Relaxed structures from a DFT study of these cases:
- bulk tetragonal (P4mm) KNbO3; stress-free
- bulk cubic perovskite SrIrO3; stress-free
- a shorted capacitor of tetragonal (P4mm) KNbO3 (001) between SrO-ended SrIrO3(001) electrodes; 17 cation planes thick, ending in NbO2, cubic perovskite SrIrO3 strained to fit the film, abrupt single-domain model

They can include metastable forms, forms that only their symmetry keeps from distorting, and reference structures, such as a clean host or a free molecule. Many lattices were held, and may come from another functional. Learned potentials proposed many of the starting structures, and made any amorphous part.

A periodic stack of film and electrode (3 Ir, 8 K, 9 Nb, 36 O and 4 Sr atoms), relaxed in r2SCAN+rVV10 with its third lattice vector free:
60
Lattice="3.9696 0 0 0 3.9696 0 0 0 48.0782" pbc="T T T"
K 0 0 0.028
O 1.985 0 1.959
O 0 1.985 1.959
Nb 1.985 1.985 2.077
K 0 0 4.042
O 1.985 1.985 3.966
O 1.985 0 5.992
O 0 1.985 5.992
Nb 1.985 1.985 6.112
O 1.985 1.985 8
K 0 0 8.072
O 1.985 0 10.024
O 0 1.985 10.024
Nb 1.985 1.985 10.144
O 1.985 1.985 12.033
K 0 0 12.102
O 1.985 0 14.055
O 0 1.985 14.055
Nb 1.985 1.985 14.174
K 0 0 16.133
O 1.985 1.985 16.065
O 1.985 0 18.088
O 0 1.985 18.088
Nb 1.985 1.985 18.199
O 1.985 1.985 20.098
K 0 0 20.162
O 1.985 0 22.12
O 0 1.985 22.12
Nb 1.985 1.985 22.212
O 1.985 1.985 24.129
K 0 0 24.175
O 1.985 0 26.145
O 0 1.985 26.145
Nb 1.985 1.985 26.209
K 0 0 28.17
O 1.985 1.985 28.152
O 1.985 0 30.193
O 0 1.985 30.193
Nb 1.985 1.985 30.198
O 1.985 1.985 32.112
Sr 0 0 32.321
O 1.985 0 33.939
O 0 1.985 33.939
Ir 1.985 1.985 34.154
O 1.985 1.985 36.139
Sr 0 0 36.214
O 1.985 0 38.061
O 0 1.985 38.061
Ir 1.985 1.985 38.139
Sr 0 0 40.101
O 1.985 1.985 40.111
Ir 1.985 1.985 42.105
O 1.985 0 42.211
O 0 1.985 42.211
Sr 0 0 43.967
O 1.985 1.985 44.106
O 1.985 0 45.99
O 0 1.985 45.99
Nb 1.985 1.985 46.109
O 1.985 1.985 48.013
